Relaxed point defects in Cu4Al20TeS31 (R3m)

Each is one defect in a periodic cell, named by the atoms that it adds and removes. Nearby atoms may have rearranged, and its site needn't be the most stable one. Unless it was free, the lattice is the bulk crystal's, which may come from another functional.

One S vacancy (Al20Cu4S30Te, charge -2), loosely relaxed in r2SCAN+rVV10:
55
Lattice="-7.0552 4.0733 5.768 -7.0552 -4.0733 -5.768 0 -8.1466 5.768" pbc="T T T"
S -6.984 -6.273 -2.257
S -5.1 -3.045 -2.254
S -8.931 -3.022 -2.211
Al -7.003 -4.099 -1.691
Al -7.087 -8.276 -0.661
Al -10.562 -2.031 -0.589
Al -3.51 -1.957 -0.635
Cu -10.548 -6.099 0.068
Cu -3.572 -6.066 0.07
S -5.36 -7.37 0.655
S -7.023 -10.149 0.758
S -8.701 -7.266 0.79
S -10.56 -3.951 0.799
S -3.479 -3.932 0.825
S -12.219 -1.086 0.771
S -8.888 -1.084 0.796
S -5.169 -1.052 0.812
S -1.834 -1.1 0.77
Te -6.962 -4.149 0.871
Al -8.787 -9.24 2.056
Al -5.292 -9.193 2.135
Al -12.234 -3.019 2.131
Al -10.538 -0.113 2.125
Al -3.491 -0.011 2.076
Al -6.963 -6.546 2.193
Al -1.776 -3.055 2.168
Al -8.937 -2.985 2.22
Al -5.073 -2.853 2.347
S -7.097 -8.422 3.509
S -3.557 -8.347 3.524
Al -5.08 -5.384 3.525
S -12.38 -5.061 3.538
S -1.587 -4.998 3.534
S -10.581 -2.026 3.536
S -10.554 -8.284 3.601
S -8.633 -5.031 3.628
S -7.056 -2.074 3.628
S -3.378 -1.915 3.552
S -8.9 1.086 3.566
S -5.159 1.093 3.601
Al -10.509 -6.124 4.341
Al -7.032 0.06 4.362
Al -7.092 -3.912 5.225
Cu -7.036 4.027 5.744
Cu -7.039 -8.116 5.791
S -7.014 -5.952 6.476
S -10.519 -6.169 6.609
S -8.747 -3.07 6.58
S -5.377 -3.07 6.568
S -6.997 0.009 6.618
S -3.555 -6.104 6.661
Al -5.309 -5.067 7.867
Al -8.786 -5.004 7.949
Al -7.073 -2.102 7.967
S -7.023 -4.103 9.237

One S vacancy (Al20Cu4S30Te, charge +1, atomic moments summing to 0.5 μB), loosely relaxed in r2SCAN+rVV10:
55
Lattice="-7.0552 4.0733 5.768 -7.0552 -4.0733 -5.768 0 -8.1466 5.768" pbc="T T T"
S -7.065 -6.287 -2.266
S -5.147 -2.959 -2.261
S -8.942 -2.985 -2.216
Al -7.027 -4.091 -1.731
Al -7.05 -8.177 -0.658
Al -3.503 -2.026 -0.655
Al -10.627 -2.009 -0.598
Cu -3.643 -6.032 0.025
S -8.849 -7.28 0.678
S -5.184 -0.917 0.683
S -7.057 -10.062 0.773
S -5.436 -7.2 0.789
S -10.628 -3.93 0.769
S -3.543 -3.908 0.787
S -1.868 -1.069 0.77
S -12.295 -1.045 0.753
S -8.957 -1.047 0.767
Te -7.03 -4.097 0.855
Al -7.294 -6.427 2.044
Al -5.143 -2.693 2.043
Al -8.799 -9.161 2.128
Al -5.353 -9.104 2.123
Al -12.289 -2.997 2.105
Al -1.848 -3.031 2.121
Al -10.599 -0.077 2.107
Al -3.527 -0.023 2.131
Al -9.025 -2.934 2.19
S -7.073 -8.17 3.495
S -10.657 -1.994 3.517
S -3.52 -2.016 3.494
S -10.597 -8.282 3.551
S -3.479 -8.327 3.566
S -1.588 -5.051 3.561
S -12.417 -5.032 3.552
S -8.68 -5.03 3.587
S -7.041 -2.195 3.586
S -8.905 1.051 3.554
S -5.189 1.102 3.552
Al -10.561 -6.122 4.336
Al -7.032 -0.012 4.338
Al -2.179 -6.89 4.866
Al -7.3 -3.933 5.282
Cu -0.063 -8.099 5.724
Cu -7.144 -8.08 5.77
Cu -3.618 -1.97 5.772
S -7.078 -5.943 6.473
S -5.442 -3.126 6.467
S -10.581 -6.102 6.615
S -3.506 -6.13 6.629
S -8.849 -3.034 6.616
S -7.065 0 6.615
Al -5.378 -5.044 7.846
Al -8.769 -5.065 7.901
Al -7.05 -2.093 7.897
S -7.051 -4.072 9.223

One S vacancy (Al20Cu4S30Te, charge -1, atomic moments summing to 0.4 μB), relaxed in r2SCAN+rVV10:
55
Lattice="-7.0552 4.0733 5.768 -7.0552 -4.0733 -5.768 0 -8.1466 5.768" pbc="T T T"
S -7.016 -6.293 -2.261
S -5.137 -2.993 -2.258
S -8.947 -2.976 -2.246
Al -7.034 -4.097 -1.746
Al -7.077 -8.23 -0.632
Al -10.583 -2.029 -0.585
Al -3.494 -1.989 -0.612
Cu -10.604 -6.07 0.029
Cu -3.565 -6.075 0.071
S -8.774 -7.266 0.729
S -7.037 -10.098 0.775
S -5.399 -7.244 0.771
Te -6.999 -4.13 0.826
S -10.574 -3.945 0.796
S -3.503 -3.933 0.805
S -12.237 -1.074 0.773
S -8.911 -1.061 0.789
S -5.178 -1.053 0.777
S -1.832 -1.075 0.777
Al -8.778 -9.183 2.073
Al -5.319 -9.134 2.141
Al -7.154 -6.417 2.122
Al -12.248 -3.018 2.121
Al -1.801 -3.048 2.132
Al -10.56 -0.086 2.128
Al -3.516 -0.047 2.083
Al -8.947 -2.953 2.22
Al -5.101 -2.893 2.24
S -7.061 -8.229 3.507
S -1.635 -5.027 3.537
S -10.601 -2.014 3.537
S -3.435 -1.979 3.52
S -10.568 -8.293 3.576
S -3.521 -8.319 3.555
S -8.66 -5.07 3.581
S -12.433 -5.036 3.567
S -7.021 -2.128 3.612
S -8.935 1.111 3.57
S -5.159 1.087 3.583
Al -4.028 -5.897 4.083
Al -10.552 -6.129 4.331
Al -7.054 0.022 4.326
Al -7.052 -4.017 5.181
Cu -14.094 -8.146 5.761
Cu -7.054 -8.117 5.798
S -7.049 -5.975 6.516
S -8.736 -3.107 6.53
S -10.562 -6.124 6.609
S -3.563 -6.108 6.609
S -5.38 -3.096 6.557
S -7.02 -0.009 6.614
Al -5.349 -5.06 7.876
Al -8.749 -5.022 7.923
Al -7.077 -2.132 7.918
S -7.033 -4.083 9.25

One S vacancy (Al20Cu4S30Te, charge -3, atomic moments summing to 0.4 μB), relaxed in r2SCAN+rVV10:
55
Lattice="-7.0552 4.0733 5.768 -7.0552 -4.0733 -5.768 0 -8.1466 5.768" pbc="T T T"
S -6.973 -6.268 -2.267
S -5.112 -3.045 -2.259
S -8.926 -3.001 -2.211
Al -7.013 -4.096 -1.689
Al -7.084 -8.256 -0.662
Al -3.467 -1.959 -0.654
Al -10.564 -2.042 -0.582
Cu -14.069 -0.014 -0.013
Cu -10.552 -6.106 0.063
Cu -3.549 -6.084 0.067
Cu -7.033 0.002 0.053
S -5.368 -7.344 0.682
S -3.407 -3.907 0.721
S -7.026 -10.123 0.768
S -8.699 -7.256 0.795
Te -6.965 -4.136 0.849
S -10.556 -3.958 0.803
S -12.219 -1.09 0.773
S -8.899 -1.093 0.803
S -5.136 -1.065 0.803
S -1.806 -1.076 0.765
Al -8.792 -9.223 2.07
Al -5.289 -9.177 2.145
Al -1.759 -3.052 2.142
Al -12.231 -3.026 2.127
Al -10.544 -0.111 2.128
Al -3.474 -0.003 2.075
Al -6.992 -6.514 2.245
Al -8.926 -2.995 2.246
Al -4.97 -2.893 2.288
S -7.094 -8.413 3.529
S -3.536 -8.365 3.521
S -12.414 -5.056 3.548
Al -5.273 -5.138 3.491
S -1.571 -4.982 3.517
S -10.589 -2.029 3.533
S -3.332 -1.887 3.539
S -10.568 -8.295 3.616
S -8.74 -5.056 3.618
S -7.055 -2.096 3.615
S -8.895 1.072 3.552
S -5.156 1.077 3.614
Al -10.567 -6.13 4.341
Al -7.038 0.018 4.341
Al -7.05 -4.041 5.213
S -10.546 -6.176 6.607
S -7.06 -6.007 6.579
S -8.72 -3.107 6.555
S -5.373 -3.083 6.596
S -6.979 0.004 6.604
S -3.551 -6.101 6.679
Al -5.319 -5.078 7.884
Al -8.777 -5.023 7.954
Al -7.081 -2.11 7.955
S -7.023 -4.096 9.254

One Te vacancy (Al20Cu4S31, charge -2), relaxed in r2SCAN+rVV10:
55
Lattice="-7.0552 4.0733 5.768 -7.0552 -4.0733 -5.768 0 -8.1466 5.768" pbc="T T T"
Cu -7.057 -4.09 -5.748
S -7.056 -6.307 -2.28
S -8.994 -3.006 -2.262
S -5.119 -3.006 -2.261
Al -7.061 -4.238 -0.856
Al -7.055 -8.102 -0.661
Al -10.528 -2.07 -0.653
Al -3.583 -2.07 -0.653
Cu -10.555 -6.067 -0.039
Cu -3.557 -6.065 -0.038
S -7.057 -10.068 0.711
S -12.216 -1.096 0.738
S -1.896 -1.097 0.737
S -8.904 -1.021 0.725
S -5.209 -1.022 0.725
S -8.701 -7.175 0.764
S -5.41 -7.176 0.764
S -10.472 -3.95 0.755
S -3.64 -3.949 0.755
Al -8.573 -2.975 2.027
Al -5.542 -2.977 2.024
Al -8.746 -9.195 2.107
Al -5.366 -9.197 2.109
Al -12.212 -3.004 2.142
Al -1.9 -3.005 2.144
Al -10.576 -0.126 2.155
Al -3.536 -0.128 2.156
Al -7.055 -6.37 2.255
S -10.482 -2.091 3.445
S -3.63 -2.093 3.445
S -10.574 -8.26 3.538
S -7.056 -8.281 3.504
S -3.538 -8.26 3.537
S -8.632 -5.068 3.54
S -5.48 -5.069 3.54
S -12.426 -5.045 3.554
S -1.686 -5.044 3.553
S -8.915 1.115 3.552
S -5.196 1.114 3.552
S -7.056 -2.03 3.75
Al -10.539 -6.101 4.298
Al -3.573 -6.102 4.297
Al -7.055 0.094 4.404
Al -7.057 -4.026 5.168
Cu -7.055 -8.074 5.786
S -7.055 -5.953 6.539
S -8.738 -3.094 6.536
S -5.374 -3.094 6.535
S -10.562 -6.09 6.59
S -3.55 -6.09 6.59
S -7.055 0.034 6.671
Al -8.735 -5.017 7.903
Al -5.376 -5.017 7.902
Al -7.056 -2.123 7.885
S -7.055 -4.053 9.259

One Te vacancy (Al20Cu4S31, charge +1, atomic moments summing to 0.5 μB), loosely relaxed in r2SCAN+rVV10:
55
Lattice="-7.0552 4.0733 5.768 -7.0552 -4.0733 -5.768 0 -8.1466 5.768" pbc="T T T"
Cu -7.056 -4.066 -5.685
Al -7.056 -4.077 -3.091
S -7.056 -6.269 -2.275
S -8.955 -2.989 -2.272
S -5.157 -2.989 -2.272
Al -7.056 -8.108 -0.603
Al -10.548 -2.061 -0.601
Al -3.564 -2.061 -0.601
Cu -10.569 -6.09 0.128
Cu -3.543 -6.09 0.128
Cu -7.056 0 0.137
S -7.056 -10.045 0.767
S -8.686 -7.148 0.818
S -5.426 -7.148 0.818
S -10.532 -3.95 0.827
S -3.58 -3.95 0.827
S -12.228 -1.086 0.769
S -8.897 -1.132 0.82
S -5.215 -1.132 0.82
S -1.884 -1.086 0.769
Al -8.775 -9.136 2.142
Al -5.337 -9.136 2.142
Al -12.295 -3.035 2.143
Al -1.817 -3.035 2.143
Al -10.572 -0.06 2.144
Al -3.54 -0.06 2.144
Al -7.056 -6.434 2.341
Al -9.094 -2.9 2.344
Al -5.018 -2.9 2.344
S -8.666 -5.008 3.523
S -5.446 -5.008 3.523
S -7.056 -2.223 3.521
S -10.58 -8.284 3.569
S -7.056 -8.285 3.599
S -3.532 -8.284 3.569
S -12.46 -5.024 3.572
S -1.652 -5.024 3.572
S -10.694 -1.973 3.6
S -3.418 -1.973 3.6
S -8.937 1.083 3.576
S -5.175 1.083 3.576
Al -10.573 -6.107 4.297
Al -3.539 -6.107 4.297
Al -7.056 -0.012 4.292
Al -7.056 -4.073 5.197
S -8.727 -3.11 6.545
S -5.385 -3.11 6.546
S -10.553 -6.096 6.591
S -3.559 -6.096 6.591
S -7.056 -5.995 6.553
S -7.056 -0.035 6.588
Al -8.724 -5.034 7.913
Al -5.388 -5.034 7.914
Al -7.056 -2.148 7.909
S -7.056 -4.072 9.298

One Al vacancy (Al19Cu4S31Te, charge -3), loosely relaxed in r2SCAN+rVV10:
55
Lattice="-7.0552 4.0733 5.768 -7.0552 -4.0733 -5.768 0 -8.1466 5.768" pbc="T T T"
S -7.055 -6.344 -2.232
S -9.045 -2.931 -2.243
S -5.066 -2.93 -2.242
Al -7.056 -8.107 -0.647
Al -10.56 -2.053 -0.649
Al -3.551 -2.053 -0.649
Cu -7.054 -12.196 0.004
Cu -10.574 -6.084 0.04
Cu -3.537 -6.085 0.041
Cu -7.055 0 0.04
Te -7.057 -4.083 0.622
S -12.251 -1.073 0.747
S -1.859 -1.073 0.747
S -7.056 -10.06 0.753
S -8.752 -7.257 0.79
S -5.359 -7.258 0.79
S -10.661 -3.94 0.796
S -3.45 -3.94 0.796
S -8.964 -1.019 0.787
S -5.147 -1.019 0.787
Al -7.055 -6.255 2.126
Al -8.939 -2.988 2.122
Al -5.173 -2.989 2.121
Al -8.748 -9.193 2.169
Al -5.364 -9.194 2.17
Al -12.337 -2.969 2.176
Al -1.773 -2.968 2.175
Al -10.64 -0.052 2.165
Al -3.471 -0.054 2.167
S -7.056 -8.166 3.51
S -10.595 -2.029 3.508
S -3.516 -2.03 3.508
S -10.624 -8.243 3.558
S -3.487 -8.244 3.558
S -12.451 -5.068 3.562
S -1.66 -5.068 3.562
S -8.721 -5.038 3.596
S -5.389 -5.039 3.596
S -7.056 -2.154 3.592
S -8.883 1.097 3.559
S -5.227 1.097 3.559
Al -10.583 -6.106 4.329
Al -3.528 -6.107 4.33
Al -7.056 -0.007 4.333
Al -7.055 -4.071 5.148
S -7.055 -5.988 6.531
S -8.718 -3.112 6.529
S -5.393 -3.111 6.529
S -10.549 -6.091 6.599
S -3.562 -6.091 6.6
S -7.056 -0.035 6.606
Al -8.727 -5.036 7.897
Al -5.384 -5.036 7.896
Al -7.056 -2.138 7.896
S -7.056 -4.07 9.254

One Al vacancy (Al19Cu4S31Te, charge -2, atomic moments summing to 0.8 μB), loosely relaxed in r2SCAN+rVV10:
55
Lattice="-7.0552 4.0733 5.768 -7.0552 -4.0733 -5.768 0 -8.1466 5.768" pbc="T T T"
Cu -7.055 -4.065 -5.752
S -9.029 -2.93 -2.25
S -7.056 -6.338 -2.231
S -5.082 -2.93 -2.25
Al -7.056 -8.102 -0.657
Al -10.554 -2.066 -0.677
Al -3.557 -2.066 -0.677
Cu -7.056 -0.022 0.047
Cu -10.575 -6.091 0.056
Cu -3.536 -6.091 0.055
Te -7.053 -4.08 0.604
S -7.056 -10.056 0.745
S -8.746 -7.252 0.792
S -5.365 -7.252 0.792
S -10.636 -3.942 0.778
S -3.475 -3.942 0.778
S -12.246 -1.091 0.754
S -1.865 -1.091 0.754
S -8.969 -1.029 0.783
S -5.142 -1.03 0.783
Al -7.055 -6.244 2.134
Al -8.748 -9.192 2.166
Al -5.363 -9.191 2.166
Al -12.335 -2.977 2.195
Al -8.937 -2.971 2.156
Al -5.173 -2.971 2.156
Al -1.776 -2.977 2.195
Al -10.642 -0.038 2.177
Al -3.469 -0.038 2.177
S -7.056 -8.16 3.509
S -10.596 -2.02 3.513
S -3.514 -2.02 3.513
S -10.622 -8.248 3.556
S -3.489 -8.248 3.556
S -12.447 -5.064 3.557
S -1.664 -5.064 3.557
S -8.716 -5.028 3.589
S -5.396 -5.028 3.589
S -7.055 -2.15 3.588
S -8.884 1.098 3.554
S -5.227 1.098 3.554
Al -10.579 -6.106 4.323
Al -3.533 -6.106 4.322
Al -7.056 -0.002 4.335
Al -7.056 -4.077 5.147
S -7.055 -5.991 6.531
S -8.714 -3.114 6.53
S -5.397 -3.114 6.53
S -10.549 -6.094 6.595
S -3.562 -6.094 6.595
S -7.056 -0.029 6.608
Al -8.731 -5.039 7.893
Al -5.379 -5.039 7.893
Al -7.055 -2.132 7.902
S -7.055 -4.067 9.258

One interstitial S atom (Al20Cu4S32Te, charge -2), loosely relaxed in r2SCAN+rVV10:
57
Lattice="-7.0552 4.0733 5.768 -7.0552 -4.0733 -5.768 0 -8.1466 5.768" pbc="T T T"
S -6.958 -6.158 -2.311
S -9.034 -2.923 -2.232
Al -6.889 -3.831 -2.147
S -4.77 -2.953 -1.985
Al -7.238 -8.172 -0.696
Al -10.483 -2.106 -0.548
Al -3.388 -2.01 -0.483
Cu -7.008 -0.01 0.009
Cu -3.585 -6.179 0.073
Te -6.975 -4.111 0.647
S -5.446 -7.439 0.757
S -8.746 -7.141 0.817
S -10.528 -4.02 0.838
S -3.42 -3.986 0.806
S -12.067 -1.191 0.78
S -8.843 -1.085 0.818
S -5.145 -1.077 0.819
S -1.809 -1.005 0.798
S -6.462 -10.981 1.604
Al -8.963 -9.148 2.036
Al -1.742 -2.919 2.05
Al -6.995 -6.339 2.184
Al -12.185 -3.04 2.167
Al -8.879 -3.014 2.196
Al -5.065 -3.033 2.187
Al -10.459 -0.084 2.185
Al -3.598 -0.038 2.19
Al -5.24 -9.202 2.315
S -1.585 -4.829 3.253
S -7.09 -8.265 3.479
S -3.444 -1.996 3.51
S -10.618 -8.246 3.632
S -3.447 -8.19 3.623
S -8.649 -5.062 3.6
S -5.288 -5.062 3.619
S -12.45 -5.042 3.6
S -6.99 -2.205 3.591
S -10.526 -2.056 3.551
S -8.792 1.094 3.589
S -5.181 1.093 3.659
Al -6.988 -0.044 4.326
Al -10.547 -6.096 4.384
Al -3.249 -5.982 4.526
Al -7.001 -4.117 5.168
Cu -6.893 3.799 5.674
S -1.279 -6.029 5.775
Cu -3.538 -2.042 5.785
S -8.697 -3.112 6.514
S -7.105 -6.011 6.551
S -5.386 -3.111 6.553
S -6.954 0.022 6.57
S -10.477 -6.117 6.675
S -3.91 -6.118 6.788
Al -7.038 -2.067 7.832
Al -8.729 -5.01 7.91
Al -5.488 -5.035 7.974
S -7.071 -4.015 9.257

One interstitial S atom (Al20Cu4S32Te, charge -3, atomic moments summing to 0.3 μB), relaxed in r2SCAN+rVV10:
57
Lattice="-7.0552 4.0733 5.768 -7.0552 -4.0733 -5.768 0 -8.1466 5.768" pbc="T T T"
S -6.956 -6.151 -2.306
S -9.054 -2.935 -2.231
Al -6.886 -3.791 -2.078
S -4.736 -2.94 -1.975
Al -7.238 -8.159 -0.71
Al -10.483 -2.107 -0.56
Al -3.375 -1.991 -0.486
Cu -7.011 -0.022 0.012
Cu -3.591 -6.196 0.068
Te -6.981 -4.125 0.638
S -5.446 -7.458 0.756
S -8.745 -7.146 0.817
S -10.538 -4.033 0.827
S -3.421 -3.987 0.8
S -12.065 -1.195 0.772
S -8.845 -1.096 0.819
S -5.143 -1.077 0.817
S -1.807 -0.994 0.798
S -6.48 -11.017 1.659
Al -8.947 -9.163 2.03
Al -1.743 -2.91 2.047
Al -6.991 -6.343 2.2
Al -12.194 -3.046 2.162
Al -8.885 -3.034 2.191
Al -5.072 -3.048 2.18
Al -10.461 -0.088 2.189
Al -3.604 -0.03 2.19
Al -5.239 -9.226 2.328
S -1.586 -4.814 3.244
S -7.09 -8.285 3.486
S -10.529 -2.066 3.547
S -3.453 -2 3.5
S -10.615 -8.22 3.638
S -3.435 -8.158 3.63
S -8.658 -5.068 3.601
S -5.303 -5.075 3.605
S -12.47 -5.045 3.579
S -6.994 -2.199 3.587
S -8.781 1.094 3.592
S -5.184 1.099 3.65
Al -6.982 -0.03 4.329
Al -10.562 -6.051 4.403
Al -3.236 -5.905 4.534
Al -7.005 -4.129 5.152
Cu -6.89 3.792 5.676
S -1.252 -6.03 5.755
Cu -3.537 -2.07 5.768
S -8.698 -3.118 6.51
S -5.393 -3.113 6.539
S -7.104 -6.013 6.555
S -6.956 0.024 6.565
S -10.482 -6.135 6.692
S -3.889 -6.106 6.779
Al -7.041 -2.064 7.829
Al -8.734 -5.008 7.921
Al -5.473 -5.025 7.969
S -7.064 -4.018 9.256

One interstitial Te atom (Al20Cu4S31Te2, charge -2), loosely relaxed in r2SCAN+rVV10:
57
Lattice="-7.0552 4.0733 5.768 -7.0552 -4.0733 -5.768 0 -8.1466 5.768" pbc="T T T"
Cu -7.073 -4.104 -4.722
S -7.125 -6.372 -2.26
Al -7.069 -4.072 -2.304
S -9.093 -2.973 -2.257
S -5.053 -2.927 -2.254
Al -7.103 -8.132 -0.675
Al -10.549 -2.01 -0.616
Al -3.556 -2.04 -0.644
Cu -3.6 -6.059 0.001
Cu -7.075 -0.041 0
Te -7.088 -4.098 0.54
S -7.031 -10.048 0.715
S -5.401 -7.225 0.696
S -10.671 -3.974 0.748
S -5.201 -1.037 0.731
S -8.774 -7.248 0.751
S -3.531 -3.948 0.751
S -12.235 -1.126 0.81
S -1.952 -1.091 0.801
S -8.902 -1.104 0.853
Al -5.313 -9.128 2.038
Al -8.656 -9.157 2.091
Al -7.077 -6.296 2.091
Al -12.303 -3.02 2.128
Al -9.001 -3.036 2.138
Al -5.213 -2.974 2.09
Al -1.933 -2.987 2.139
Al -10.583 -0.127 2.145
Al -3.61 -0.109 2.151
S -12.523 -4.95 3.439
S -6.893 -8.21 3.465
S -3.583 -8.238 3.475
S -8.767 -5.02 3.482
S -5.47 -5.021 3.5
S -1.794 -4.922 3.487
S -7.095 -2.186 3.507
S -10.637 -2.047 3.509
S -3.609 -2.023 3.517
S -8.967 1.076 3.495
S -5.265 1.064 3.466
S -9.749 -8.177 3.843
S -12.157 -8.084 3.792
Al -10.714 -6.167 4.134
Al -3.601 -6.069 4.219
Al -7.105 -0.021 4.207
Al -7.155 -4.053 5.04
Cu -3.583 -2.048 5.816
S -7.133 -6.017 6.42
S -8.813 -3.116 6.416
S -5.498 -3.132 6.436
S -10.638 -6.141 6.491
S -3.527 -6.095 6.542
S -7.125 0.016 6.503
Al -5.388 -5.155 7.611
Al -8.873 -5.112 7.678
Al -7.164 -2.027 7.721
Te -7.532 -3.908 9.594

One interstitial Te atom (Al20Cu4S31Te2, charge -1, atomic moments summing to 0.4 μB), loosely relaxed in r2SCAN+rVV10:
57
Lattice="-7.0552 4.0733 5.768 -7.0552 -4.0733 -5.768 0 -8.1466 5.768" pbc="T T T"
Cu -7.078 -4.109 -4.85
S -7.124 -6.343 -2.294
S -9.063 -2.985 -2.292
S -5.077 -2.943 -2.287
Al -7.067 -4.073 -2.179
Al -7.098 -8.116 -0.678
Al -3.562 -2.04 -0.653
Al -10.538 -2.013 -0.623
Cu -3.595 -6.061 -0.001
Cu -7.076 -0.042 -0.003
Te -7.091 -4.097 0.563
S -7.027 -10.042 0.726
S -8.768 -7.24 0.739
S -5.408 -7.215 0.692
S -10.663 -3.969 0.73
S -3.54 -3.944 0.736
S -5.2 -1.042 0.724
S -12.225 -1.129 0.812
S -8.905 -1.111 0.849
S -1.963 -1.092 0.817
Al -5.312 -9.115 2.034
Al -8.658 -9.146 2.076
Al -7.078 -6.301 2.109
Al -12.299 -3.03 2.111
Al -9.009 -3.034 2.15
Al -5.208 -2.97 2.099
Al -1.945 -2.994 2.132
Al -10.574 -0.139 2.147
Al -3.62 -0.116 2.152
S -12.543 -4.944 3.445
S -6.894 -8.213 3.468
S -3.582 -8.249 3.485
S -8.772 -5.03 3.486
S -5.466 -5.02 3.504
S -1.774 -4.92 3.489
S -7.098 -2.176 3.504
S -10.645 -2.057 3.511
S -3.606 -2.027 3.521
S -8.98 1.073 3.5
S -5.239 1.072 3.482
S -9.755 -8.201 3.843
S -12.157 -8.082 3.785
Al -10.719 -6.175 4.151
Al -3.597 -6.074 4.234
Al -7.099 -0.016 4.228
Al -7.151 -4.047 5.041
Cu -3.59 -2.049 5.813
S -7.13 -6.02 6.418
S -8.807 -3.113 6.426
S -5.507 -3.121 6.443
S -10.635 -6.142 6.495
S -3.526 -6.092 6.549
S -7.127 0.026 6.511
Al -5.387 -5.148 7.603
Al -8.87 -5.114 7.67
Al -7.171 -2.021 7.737
Te -7.532 -3.917 9.6

One interstitial Al atom (Al21Cu4S31Te, charge +3), loosely relaxed in r2SCAN+rVV10:
57
Lattice="-7.0552 4.0733 5.768 -7.0552 -4.0733 -5.768 0 -8.1466 5.768" pbc="T T T"
S -7.055 -6.299 -2.248
S -8.974 -2.962 -2.247
S -5.154 -2.976 -2.247
Al -7.062 -4.083 -1.872
Al -7.001 -8.216 -0.66
Al -10.605 -1.955 -0.658
Al -3.492 -2.015 -0.591
Cu -7.04 -12.205 0.014
Cu -3.502 -6.064 0.015
S -8.829 -7.334 0.662
S -5.315 -7.264 0.709
S -10.724 -3.963 0.695
S -8.938 -0.977 0.716
S -7.076 -10.068 0.758
Te -7.043 -4.08 0.758
S -3.529 -3.946 0.776
S -12.254 -1.097 0.759
S -5.194 -1.074 0.766
S -1.838 -1.065 0.763
Al -9.159 -5.314 1.476
Al -8.756 -9.174 2.144
Al -5.357 -9.182 2.109
Al -12.321 -2.999 2.149
Al -1.814 -3.027 2.069
Al -10.623 -0.053 2.113
Al -3.529 -0.061 2.067
Al -5.045 -2.902 2.235
Al -6.578 -6.354 2.319
Al -8.819 -2.552 2.313
S -10.598 -8.283 3.546
S -7.046 -8.205 3.495
S -12.471 -5.043 3.547
S -10.634 -1.997 3.506
S -3.413 -1.965 3.477
S -3.533 -8.293 3.563
S -8.825 -5.094 3.642
S -1.639 -5.029 3.555
S -6.98 -2.129 3.648
S -8.945 1.086 3.565
S -5.169 1.093 3.561
S -5.321 -4.965 3.658
Al -10.7 -6.179 4.423
Al -3.458 -6.154 4.37
Al -7.057 0.079 4.369
Al -7.007 -4.037 5.259
Cu -3.717 -2.102 5.644
Cu -7.021 -8.112 5.772
S -7.075 -5.993 6.522
S -8.742 -3.126 6.521
S -3.549 -6.115 6.645
S -5.405 -3.117 6.608
S -7.063 -0.018 6.644
S -10.588 -6.116 6.662
Al -5.421 -5.081 7.927
Al -8.727 -5.038 7.922
Al -7.112 -2.158 7.923
S -7.066 -4.082 9.276

One interstitial Al atom (Al21Cu4S31Te, charge +2, atomic moments summing to 0.4 μB), loosely relaxed in r2SCAN+rVV10:
57
Lattice="-7.0552 4.0733 5.768 -7.0552 -4.0733 -5.768 0 -8.1466 5.768" pbc="T T T"
S -7.063 -6.277 -2.266
S -8.998 -2.962 -2.269
S -5.133 -2.97 -2.272
Al -7.063 -4.042 -1.889
Al -7.029 -8.202 -0.651
Al -10.596 -1.975 -0.645
Al -3.488 -2.014 -0.592
Cu -3.51 -6.069 0.019
Cu -14.09 0.002 0.007
Cu -7.035 0.009 0.036
S -8.926 -7.419 0.572
S -5.325 -7.264 0.708
Te -7.014 -3.97 0.662
S -8.952 -0.985 0.738
S -7.073 -10.079 0.753
S -10.597 -3.971 0.794
S -3.5 -3.943 0.778
S -12.253 -1.113 0.75
S -5.185 -1.07 0.767
S -1.837 -1.059 0.76
Al -8.892 -5.433 1.525
Al -8.757 -9.165 2.14
Al -5.358 -9.182 2.103
Al -1.808 -3.01 2.076
Al -10.622 -0.052 2.104
Al -3.537 -0.067 2.074
Al -12.307 -3.005 2.152
Al -5.058 -2.923 2.22
Al -8.907 -2.654 2.281
Al -6.551 -6.374 2.37
S -7.045 -8.255 3.522
S -12.509 -5.031 3.548
S -1.637 -5.037 3.535
S -10.661 -1.959 3.518
S -3.44 -1.964 3.488
S -10.604 -8.266 3.556
S -3.528 -8.284 3.565
S -7.021 -2.151 3.613
S -8.94 1.091 3.564
S -5.171 1.084 3.574
S -5.31 -4.957 3.668
S -8.936 -4.946 3.71
Al -10.726 -6.137 4.418
Al -3.457 -6.138 4.372
Al -7.061 0.047 4.352
Al -7.037 -4.044 5.241
Cu -3.686 -2.05 5.694
S -7.069 -5.997 6.529
S -8.749 -3.12 6.53
S -3.558 -6.129 6.644
S -5.416 -3.105 6.586
S -7.044 -0.019 6.628
S -10.588 -6.116 6.658
Al -5.412 -5.066 7.921
Al -8.723 -5.038 7.92
Al -7.11 -2.155 7.911
S -7.062 -4.081 9.273

S in place of one Cu atom (Al20Cu3S32Te, charge +3), loosely relaxed in r2SCAN+rVV10:
56
Lattice="-7.0552 4.0733 5.768 -7.0552 -4.0733 -5.768 0 -8.1466 5.768" pbc="T T T"
S -8.981 -2.982 -2.275
S -5.12 -2.977 -2.269
S -7.019 -6.271 -2.241
Al -7.061 -4.046 -1.783
Al -3.519 -1.888 -0.728
Al -7.129 -8.203 -0.631
Al -10.602 -2.029 -0.617
Cu -10.567 -6.098 0.027
Cu -7.038 -0.01 0.046
Cu -0.026 -0.002 0.007
S -3.494 -5.847 0.165
S -12.281 -1.074 0.732
S -8.931 -1.055 0.747
S -7.061 -10.095 0.761
S -5.514 -7.256 0.833
S -8.754 -7.233 0.779
Te -7.03 -4.096 0.761
S -10.618 -3.963 0.761
S -3.49 -3.94 0.766
S -5.157 -1.097 0.77
S -1.868 -1.137 0.755
Al -12.332 -3.044 2.04
Al -10.59 -0.025 2.01
Al -8.763 -9.142 2.125
Al -3.521 -0.086 2.112
Al -5.375 -9.177 2.152
Al -8.963 -2.97 2.151
Al -1.719 -2.994 2.208
Al -7.161 -6.305 2.268
Al -5.282 -2.87 2.341
S -10.661 -1.974 3.353
S -7.066 -8.229 3.535
S -3.522 -8.234 3.529
S -1.646 -5.039 3.548
S -3.474 -2.048 3.497
S -10.586 -8.288 3.565
S -12.458 -5.005 3.582
S -8.723 -5.007 3.607
S -5.399 -5.029 3.578
S -7.109 -2.132 3.631
S -8.953 1.077 3.57
S -5.167 1.077 3.557
Al -10.584 -6.126 4.33
Al -7.041 0.045 4.341
Al -3.532 -6.083 4.367
Al -6.982 -4.12 5.148
S -7.047 -6.021 6.545
S -5.356 -3.124 6.544
S -10.571 -6.07 6.622
S -3.536 -6.124 6.632
S -8.576 -3.17 6.626
S -7.077 -0.034 6.631
Al -5.361 -5.055 7.91
Al -8.702 -5.117 7.959
Al -6.945 -2.146 7.972
S -7.034 -4.1 9.284
